Relaxed structures from a DFT study of Si on Mo's site at the 1/2⟨111⟩ edge dislocation in Mo (Im-3m)

They can include metastable forms and reference structures, such as a clean host or a free molecule. Learned potentials proposed many of the starting structures, and made any amorphous part.

The defect in the dipole's cell (Mo608Si), relaxed in PBEsol with the first 428 atoms held:
609
Lattice="39.4671 0 0 0.48 30.9928 -2.5555 0 0 7.6665" pbc="T T T"
Mo 0.737 15.525 -1.279
Mo 19.166 15.548 -1.276
Mo 3.352 15.666 -1.283
Mo 16.553 15.688 -1.271
Mo 5.978 15.79 -1.285
Mo 13.926 15.808 -1.269
Mo 8.623 15.868 -1.281
Mo 11.278 15.875 -1.274
Mo 19.305 20.083 -1.265
Mo 3.249 20.169 -1.292
Mo 16.651 20.191 -1.264
Mo 5.921 20.255 -1.288
Mo 8.605 20.305 -1.281
Mo 11.294 20.31 -1.274
Mo 13.979 20.27 -1.267
Mo 19.516 24.539 -1.283
Mo 3.116 24.606 -1.279
Mo 16.776 24.633 -1.279
Mo 5.853 24.684 -1.278
Mo 8.585 24.732 -1.278
Mo 11.314 24.739 -1.277
Mo 14.043 24.704 -1.277
Mo 39.632 28.833 -1.274
Mo 19.711 28.874 -1.284
Mo 2.982 28.958 -1.275
Mo 16.897 29.002 -1.282
Mo 5.782 29.067 -1.276
Mo 8.563 29.141 -1.276
Mo 14.105 29.103 -1.283
Mo 11.332 29.156 -1.281
Mo 7.921 9.15 -0.061
Mo 0.536 0.027 -0.001
Mo 17.433 0.123 -0.001
Mo 3.369 0.162 -0.002
Mo 6.193 0.287 -0.003
Mo 14.602 0.259 -0.001
Mo 8.998 0.365 -0.001
Mo 11.792 0.355 -0.001
Mo 26 4.092 0.002
Mo 28.751 4.053 -0.001
Mo 31.499 4.063 -0.003
Mo 34.255 4.121 -0.004
Mo 23.237 4.174 0.003
Mo 37.024 4.211 -0.005
Mo 0.342 4.321 -0.009
Mo 20.457 4.281 0.006
Mo 3.151 4.448 -0.015
Mo 17.654 4.41 0.012
Mo 6.005 4.602 -0.018
Mo 14.806 4.567 0.015
Mo 11.882 4.737 0
Mo 8.942 4.756 -0.001
Mo 26.061 8.509 -0.007
Mo 28.769 8.474 -0.003
Mo 31.477 8.481 0.001
Mo 34.185 8.527 0.005
Mo 23.36 8.578 -0.009
Mo 36.887 8.604 0.007
Mo 20.668 8.673 -0.008
Mo 39.581 8.703 0.005
Mo 2.783 8.817 0
Mo 17.996 8.785 -0.003
Mo 15.368 8.926 0.015
Mo 5.402 8.957 -0.021
Mo 10.372 9.237 0.008
Mo 23.472 13.054 -0.015
Mo 20.845 13.179 -0.012
Mo 39.395 13.207 0.009
Mo 2.541 13.349 0.006
Mo 18.233 13.32 -0.008
Mo 5.145 13.5 0.004
Mo 15.631 13.474 -0.004
Mo 7.76 13.626 0.002
Mo 13.021 13.609 -0.001
Mo 10.391 13.67 0
Mo 2.426 17.883 -0.013
Mo 18.353 17.864 0.012
Mo 5.066 17.995 -0.012
Mo 15.719 17.981 0.014
Mo 7.724 18.072 -0.007
Mo 10.396 18.096 0.002
Mo 13.065 18.064 0.01
Mo 2.286 22.367 -0.008
Mo 15.813 22.448 0.007
Mo 18.508 22.36 0.006
Mo 4.986 22.452 -0.007
Mo 7.693 22.509 -0.004
Mo 10.401 22.529 0.001
Mo 13.109 22.507 0.004
Mo 2.124 26.756 0.004
Mo 18.688 26.756 -0.007
Mo 4.898 26.854 0.002
Mo 7.657 26.924 0.001
Mo 10.407 26.95 0
Mo 13.156 26.926 -0.003
Mo 15.914 26.857 -0.004
Mo 24.531 30.783 -0.001
Mo 21.696 30.924 -0.001
Mo 38.594 30.931 -0.001
Mo 12.836 9.119 0.058
Mo 4.847 6.682 1.25
Mo 7.726 6.818 1.226
Mo 30.587 1.847 1.276
Mo 25.041 1.926 1.281
Mo 27.819 1.855 1.279
Mo 33.362 1.905 1.274
Mo 22.242 2.038 1.281
Mo 36.157 2.006 1.274
Mo 38.969 2.127 1.272
Mo 19.421 2.17 1.283
Mo 2.33 2.26 1.269
Mo 16.58 2.319 1.285
Mo 5.179 2.408 1.269
Mo 8.033 2.543 1.271
Mo 13.721 2.477 1.281
Mo 10.875 2.571 1.279
Mo 25.12 6.316 1.276
Mo 27.85 6.268 1.276
Mo 30.578 6.262 1.276
Mo 33.309 6.298 1.277
Mo 22.385 6.396 1.278
Mo 36.044 6.367 1.277
Mo 19.643 6.496 1.283
Mo 38.785 6.46 1.275
Mo 2.066 6.567 1.267
Mo 16.886 6.612 1.296
Mo 14.068 6.742 1.31
Mo 11.056 6.852 1.3
Mo 27.882 10.699 1.27
Mo 30.571 10.69 1.277
Mo 33.258 10.725 1.284
Mo 22.534 10.842 1.262
Mo 25.2 10.752 1.264
Mo 35.934 10.801 1.29
Mo 38.594 10.906 1.29
Mo 1.764 11.03 1.288
Mo 19.887 10.957 1.265
Mo 17.268 11.093 1.27
Mo 4.369 11.178 1.281
Mo 14.681 11.264 1.281
Mo 6.945 11.353 1.271
Mo 12.107 11.42 1.286
Mo 9.524 11.462 1.274
Mo 20.036 15.499 1.276
Mo 1.608 15.573 1.275
Mo 17.425 15.642 1.284
Mo 4.225 15.71 1.271
Mo 6.857 15.822 1.271
Mo 14.804 15.772 1.287
Mo 9.509 15.879 1.276
Mo 12.163 15.86 1.284
Mo 4.138 20.201 1.263
Mo 14.872 20.248 1.29
Mo 17.538 20.157 1.291
Mo 6.814 20.276 1.27
Mo 9.502 20.311 1.276
Mo 12.19 20.302 1.284
Mo 4.029 24.635 1.277
Mo 17.689 24.604 1.276
Mo 6.765 24.704 1.276
Mo 9.495 24.739 1.278
Mo 12.223 24.732 1.278
Mo 14.953 24.684 1.278
Mo 20.653 28.828 1.27
Mo 1.106 28.876 1.282
Mo 3.917 28.997 1.28
Mo 17.833 28.961 1.272
Mo 6.712 29.097 1.28
Mo 12.255 29.145 1.275
Mo 15.033 29.074 1.272
Mo 9.486 29.154 1.278
Mo 37.95 4.246 2.55
Mo 1.275 4.361 2.545
Mo 4.096 4.495 2.539
Mo 6.971 4.659 2.537
Mo 26.964 8.493 2.55
Mo 21.564 8.639 2.547
Mo 24.26 8.552 2.547
Mo 6.254 9.014 2.521
Mo 8.748 9.203 2.507
Mo 21.718 13.135 2.542
Mo 19.102 13.271 2.546
Mo 3.303 17.923 2.542
Mo 5.95 18.025 2.544
Mo 3.185 22.398 2.547
Mo 5.887 22.475 2.549
Mo 19.617 26.718 2.547
Mo 1.48 0.072 2.554
Mo 18.378 0.075 2.554
Mo 4.312 0.206 2.554
Mo 15.544 0.216 2.554
Mo 7.13 0.321 2.553
Mo 12.727 0.331 2.556
Mo 9.93 0.373 2.554
Mo 24.16 4.143 2.558
Mo 26.917 4.074 2.557
Mo 29.666 4.051 2.554
Mo 32.417 4.078 2.552
Mo 35.176 4.148 2.552
Mo 21.386 4.243 2.561
Mo 18.592 4.365 2.566
Mo 15.761 4.51 2.57
Mo 12.871 4.684 2.567
Mo 9.923 4.78 2.555
Mo 29.671 8.472 2.554
Mo 32.38 8.492 2.558
Mo 35.087 8.55 2.561
Mo 37.787 8.635 2.562
Mo 1.008 8.739 2.56
Mo 18.882 8.746 2.551
Mo 3.665 8.86 2.552
Mo 16.235 8.876 2.562
Mo 13.665 9.045 2.599
Mo 11.18 9.222 2.593
Mo 37.646 13.12 2.566
Mo 0.801 13.253 2.564
Mo 3.409 13.399 2.561
Mo 16.498 13.422 2.551
Mo 6.015 13.547 2.559
Mo 13.892 13.569 2.553
Mo 8.635 13.652 2.557
Mo 11.269 13.661 2.556
Mo 19.227 17.82 2.566
Mo 16.6 17.945 2.569
Mo 13.952 18.041 2.567
Mo 8.614 18.086 2.55
Mo 11.287 18.092 2.56
Mo 19.405 22.326 2.561
Mo 16.712 22.421 2.562
Mo 8.596 22.52 2.553
Mo 11.304 22.526 2.557
Mo 14.012 22.491 2.56
Mo 3.05 26.791 2.558
Mo 16.837 26.826 2.55
Mo 5.819 26.882 2.557
Mo 8.574 26.938 2.556
Mo 11.323 26.948 2.554
Mo 14.074 26.907 2.552
Mo 36.706 30.841 2.555
Mo 22.642 30.876 2.555
Mo 39.539 30.976 2.555
Mo 28.742 1.844 3.833
Mo 25.969 1.896 3.836
Mo 31.511 1.86 3.83
Mo 34.292 1.935 3.829
Mo 23.177 1.997 3.836
Mo 37.092 2.045 3.829
Mo 20.364 2.124 3.837
Mo 0.443 2.17 3.827
Mo 3.277 2.308 3.824
Mo 17.53 2.267 3.84
Mo 14.674 2.425 3.839
Mo 6.132 2.458 3.825
Mo 8.98 2.568 3.826
Mo 11.822 2.555 3.837
Mo 26.031 6.296 3.831
Mo 28.759 6.262 3.831
Mo 31.488 6.269 3.831
Mo 34.22 6.318 3.832
Mo 23.297 6.366 3.832
Mo 36.957 6.397 3.832
Mo 0.233 6.494 3.828
Mo 20.558 6.461 3.835
Mo 2.987 6.605 3.816
Mo 17.809 6.572 3.845
Mo 5.788 6.724 3.801
Mo 8.73 6.847 3.791
Mo 26.093 10.73 3.821
Mo 28.778 10.691 3.827
Mo 31.467 10.697 3.834
Mo 34.152 10.747 3.842
Mo 23.421 10.809 3.817
Mo 36.823 10.834 3.845
Mo 20.767 10.916 3.819
Mo 39.476 10.945 3.845
Mo 18.138 11.045 3.824
Mo 2.636 11.076 3.842
Mo 5.231 11.236 3.833
Mo 15.54 11.203 3.832
Mo 7.805 11.399 3.826
Mo 12.967 11.376 3.841
Mo 10.387 11.468 3.835
Mo 20.905 15.451 3.829
Mo 2.48 15.62 3.828
Mo 18.296 15.595 3.837
Mo 15.679 15.732 3.841
Mo 5.101 15.752 3.825
Mo 7.739 15.848 3.828
Mo 13.045 15.837 3.841
Mo 10.394 15.881 3.835
Mo 2.362 20.134 3.819
Mo 18.423 20.121 3.846
Mo 5.028 20.23 3.821
Mo 15.762 20.221 3.846
Mo 7.709 20.293 3.827
Mo 10.398 20.313 3.834
Mo 13.085 20.288 3.841
Mo 2.202 24.575 3.833
Mo 18.602 24.572 3.83
Mo 4.942 24.661 3.832
Mo 7.675 24.72 3.832
Mo 10.405 24.741 3.833
Mo 13.133 24.72 3.833
Mo 15.864 24.66 3.832
Mo 21.598 28.781 3.825
Mo 2.045 28.918 3.836
Mo 18.771 28.919 3.827
Mo 4.851 29.034 3.835
Mo 15.964 29.04 3.828
Mo 7.638 29.122 3.835
Mo 13.179 29.128 3.829
Mo 10.409 29.159 3.832
Mo 15.018 6.695 3.86
Mo 12.106 6.833 3.881
Mo 19.324 0.027 5.11
Mo 2.425 0.117 5.11
Mo 5.254 0.248 5.109
Mo 16.488 0.17 5.109
Mo 8.065 0.348 5.109
Mo 13.663 0.298 5.111
Mo 10.86 0.369 5.109
Mo 25.081 4.116 5.113
Mo 27.834 4.061 5.111
Mo 30.582 4.054 5.108
Mo 33.335 4.097 5.107
Mo 22.313 4.207 5.115
Mo 36.099 4.179 5.106
Mo 19.526 4.322 5.119
Mo 38.878 4.283 5.103
Mo 2.211 4.403 5.099
Mo 5.047 4.546 5.093
Mo 16.71 4.458 5.126
Mo 13.843 4.626 5.127
Mo 7.948 4.712 5.099
Mo 10.895 4.772 5.108
Mo 25.16 8.528 5.103
Mo 27.866 8.482 5.106
Mo 30.574 8.474 5.11
Mo 33.283 8.508 5.114
Mo 22.462 8.607 5.102
Mo 35.988 8.576 5.117
Mo 19.774 8.708 5.104
Mo 38.685 8.668 5.117
Mo 1.898 8.776 5.114
Mo 17.114 8.829 5.112
Mo 4.54 8.907 5.101
Mo 14.512 8.981 5.139
Mo 7.095 9.082 5.061
Mo 9.574 9.234 5.087
Mo 22.594 13.093 5.096
Mo 19.972 13.224 5.099
Mo 38.521 13.163 5.121
Mo 1.672 13.3 5.119
Mo 4.277 13.45 5.115
Mo 17.365 13.37 5.104
Mo 14.762 13.523 5.107
Mo 6.886 13.59 5.114
Mo 12.146 13.64 5.111
Mo 9.513 13.667 5.112
Mo 1.55 17.84 5.099
Mo 20.099 17.774 5.12
Mo 17.478 17.906 5.124
Mo 4.184 17.96 5.098
Mo 14.837 18.013 5.123
Mo 6.836 18.051 5.101
Mo 9.504 18.094 5.109
Mo 12.177 18.081 5.118
Mo 4.085 22.426 5.103
Mo 17.611 22.392 5.118
Mo 6.79 22.494 5.105
Mo 9.499 22.527 5.11
Mo 12.207 22.519 5.113
Mo 14.913 22.471 5.117
Mo 1.196 26.72 5.116
Mo 20.548 26.677 5.101
Mo 3.974 26.824 5.113
Mo 17.761 26.792 5.105
Mo 6.739 26.905 5.112
Mo 9.491 26.947 5.111
Mo 12.239 26.94 5.108
Mo 14.993 26.884 5.107
Mo 23.587 30.829 5.11
Mo 37.65 30.886 5.111
Mo 20.75 30.972 5.11
Mo 12.011 9.179 5.168
Mo 6.746 6.771 6.35
Mo 29.665 1.842 6.388
Mo 26.895 1.872 6.391
Mo 32.435 1.88 6.385
Mo 24.11 1.959 6.391
Mo 35.223 1.969 6.385
Mo 21.304 2.08 6.392
Mo 38.03 2.085 6.383
Mo 1.385 2.214 6.382
Mo 18.477 2.218 6.394
Mo 4.227 2.357 6.38
Mo 15.628 2.372 6.396
Mo 7.084 2.505 6.384
Mo 12.77 2.521 6.391
Mo 9.927 2.575 6.386
Mo 24.209 6.34 6.387
Mo 26.94 6.28 6.386
Mo 29.668 6.26 6.387
Mo 32.398 6.281 6.387
Mo 35.132 6.341 6.387
Mo 21.472 6.427 6.389
Mo 37.871 6.428 6.387
Mo 1.149 6.53 6.381
Mo 18.727 6.533 6.397
Mo 3.913 6.644 6.367
Mo 15.956 6.653 6.412
Mo 13.098 6.794 6.433
Mo 9.837 6.851 6.375
Mo 26.987 10.712 6.378
Mo 29.674 10.688 6.385
Mo 32.363 10.709 6.392
Mo 24.31 10.779 6.374
Mo 35.044 10.772 6.399
Mo 21.649 10.878 6.373
Mo 37.71 10.868 6.401
Mo 0.888 10.987 6.401
Mo 19.011 11 6.377
Mo 3.505 11.125 6.396
Mo 16.403 11.146 6.383
Mo 6.089 11.297 6.385
Mo 13.826 11.325 6.396
Mo 8.665 11.438 6.381
Mo 11.248 11.452 6.396
Mo 29.689 19.533 -1.291
Mo 27.118 19.643 -1.294
Mo 32.259 19.614 -1.278
Mo 24.546 19.811 -1.283
Mo 34.844 19.763 -1.276
Mo 37.435 19.928 -1.287
Mo 21.94 19.956 -1.271
Mo 0.598 20.057 -1.291
Mo 31.255 24.072 -1.285
Mo 27.925 24.184 -1.311
Mo 25.049 24.305 -1.312
Mo 22.264 24.427 -1.292
Mo 37.077 24.398 -1.263
Mo 39.839 24.51 -1.273
Mo 28.252 28.442 -1.283
Mo 31.086 28.421 -1.273
Mo 33.93 28.531 -1.272
Mo 25.398 28.578 -1.285
Mo 22.543 28.733 -1.286
Mo 36.789 28.69 -1.272
Mo 34.261 24.267 -1.242
Mo 28.944 21.795 -0.091
Mo 26.443 21.972 -0.056
Mo 28.785 12.913 -0.006
Mo 31.457 12.914 0.002
Mo 26.118 12.959 -0.013
Mo 34.121 12.977 0.01
Mo 36.768 13.079 0.011
Mo 28.808 17.349 -0.005
Mo 31.44 17.346 0
Mo 26.188 17.443 -0.002
Mo 34.051 17.462 -0.006
Mo 23.581 17.585 0.001
Mo 36.663 17.602 -0.006
Mo 20.973 17.73 0.007
Mo 39.271 17.75 -0.01
Mo 31.354 21.772 0.047
Mo 23.854 22.129 -0.015
Mo 36.406 22.142 0.005
Mo 21.193 22.252 0.003
Mo 39.063 22.265 -0.004
Mo 30.135 26.2 -0.004
Mo 27.191 26.327 -0.007
Mo 33.06 26.314 0.009
Mo 24.308 26.492 -0.017
Mo 35.964 26.5 0.013
Mo 21.481 26.635 -0.012
Mo 38.795 26.641 0.008
Mo 30.143 30.624 0
Mo 27.348 30.67 -0.002
Mo 32.938 30.674 0.001
Mo 35.758 30.792 0
Mo 33.827 21.975 0.053
Mo 28.99 24.137 1.25
Mo 26 24.264 1.243
Mo 27.908 15.142 1.272
Mo 30.564 15.13 1.276
Mo 25.271 15.235 1.268
Mo 33.217 15.175 1.281
Mo 35.846 15.292 1.283
Mo 22.649 15.36 1.271
Mo 38.463 15.429 1.28
Mo 30.553 19.534 1.279
Mo 27.976 19.596 1.257
Mo 33.136 19.642 1.289
Mo 25.405 19.749 1.269
Mo 35.705 19.822 1.276
Mo 22.814 19.911 1.281
Mo 20.188 20.043 1.288
Mo 38.309 19.974 1.268
Mo 1.477 20.098 1.264
Mo 32.311 24.165 1.318
Mo 35.211 24.317 1.305
Mo 23.188 24.386 1.256
Mo 38.001 24.436 1.29
Mo 1.286 24.543 1.279
Mo 20.43 24.502 1.271
Mo 29.199 28.424 1.275
Mo 32.029 28.447 1.282
Mo 26.354 28.525 1.275
Mo 34.883 28.584 1.281
Mo 23.493 28.682 1.269
Mo 37.739 28.74 1.283
Mo 27.007 12.94 2.543
Mo 24.353 13.022 2.541
Mo 37.532 17.653 2.549
Mo 0.677 17.795 2.544
Mo 27.264 21.892 2.472
Mo 24.723 22.081 2.537
Mo 0.492 22.3 2.547
Mo 25.265 26.435 2.541
Mo 22.418 26.59 2.54
Mo 29.676 12.904 2.553
Mo 32.347 12.932 2.56
Mo 35.008 13.004 2.566
Mo 29.682 17.332 2.552
Mo 27.064 17.411 2.554
Mo 32.313 17.377 2.555
Mo 24.45 17.535 2.556
Mo 34.928 17.5 2.551
Mo 21.844 17.682 2.561
Mo 29.721 21.764 2.553
Mo 32.144 21.835 2.644
Mo 34.664 22.042 2.586
Mo 22.084 22.214 2.552
Mo 37.284 22.188 2.559
Mo 31.114 26.217 2.564
Mo 28.196 26.258 2.556
Mo 34.048 26.389 2.567
Mo 36.913 26.551 2.568
Mo 39.729 26.681 2.562
Mo 28.284 30.645 2.555
Mo 31.075 30.631 2.555
Mo 25.472 30.741 2.554
Mo 33.877 30.71 2.556
Mo 28.793 15.131 3.826
Mo 31.449 15.135 3.834
Mo 26.147 15.199 3.824
Mo 34.092 15.215 3.839
Mo 23.521 15.316 3.825
Mo 36.721 15.335 3.837
Mo 39.334 15.478 3.834
Mo 28.848 19.572 3.825
Mo 31.421 19.556 3.843
Mo 26.265 19.693 3.822
Mo 33.991 19.702 3.84
Mo 23.682 19.862 3.834
Mo 36.569 19.88 3.829
Mo 21.064 20 3.842
Mo 39.185 20.017 3.821
Mo 26.979 24.209 3.784
Mo 24.115 24.348 3.807
Mo 21.347 24.465 3.822
Mo 38.922 24.474 3.84
Mo 30.143 28.412 3.834
Mo 27.304 28.48 3.828
Mo 32.978 28.483 3.838
Mo 24.444 28.63 3.825
Mo 35.838 28.639 3.839
Mo 38.685 28.786 3.838
Mo 30.159 24.062 3.901
Mo 33.313 24.224 3.864
Mo 36.152 24.356 3.857
Mo 28.116 21.86 5.03
Mo 27.894 12.922 5.102
Mo 30.567 12.909 5.11
Mo 25.236 12.991 5.096
Mo 33.236 12.951 5.118
Mo 35.887 13.043 5.123
Mo 30.561 17.33 5.108
Mo 27.929 17.366 5.108
Mo 33.19 17.407 5.11
Mo 25.317 17.489 5.11
Mo 22.712 17.634 5.114
Mo 35.795 17.553 5.107
Mo 38.401 17.702 5.102
Si 30.541 21.698 5.144
Mo 25.585 22.026 5.075
Mo 35.532 22.091 5.127
Mo 22.967 22.174 5.106
Mo 38.178 22.228 5.108
Mo 1.384 22.335 5.104
Mo 20.305 22.289 5.114
Mo 29.164 26.22 5.115
Mo 32.098 26.262 5.12
Mo 26.226 26.38 5.091
Mo 35.008 26.445 5.126
Mo 23.361 26.543 5.095
Mo 37.857 26.598 5.122
Mo 29.215 30.629 5.11
Mo 32.005 30.648 5.112
Mo 26.412 30.701 5.11
Mo 34.815 30.748 5.111
Mo 32.972 21.925 5.177
Mo 29.678 15.123 6.385
Mo 27.029 15.173 6.379
Mo 32.333 15.154 6.393
Mo 34.973 15.249 6.394
Mo 24.395 15.273 6.379
Mo 21.778 15.406 6.383
Mo 37.592 15.383 6.392
